Relaxed crystal structures

Mn3C2 (R-3c), relaxed in r2SCAN:
{"group": "R-3c", "cell": {"a": 4.987, "c": 13.293}, "sites": [["Mn", "18e", 0.3176, 0, 0.25], ["C", "12c", 0, 0, 0.1543]]}
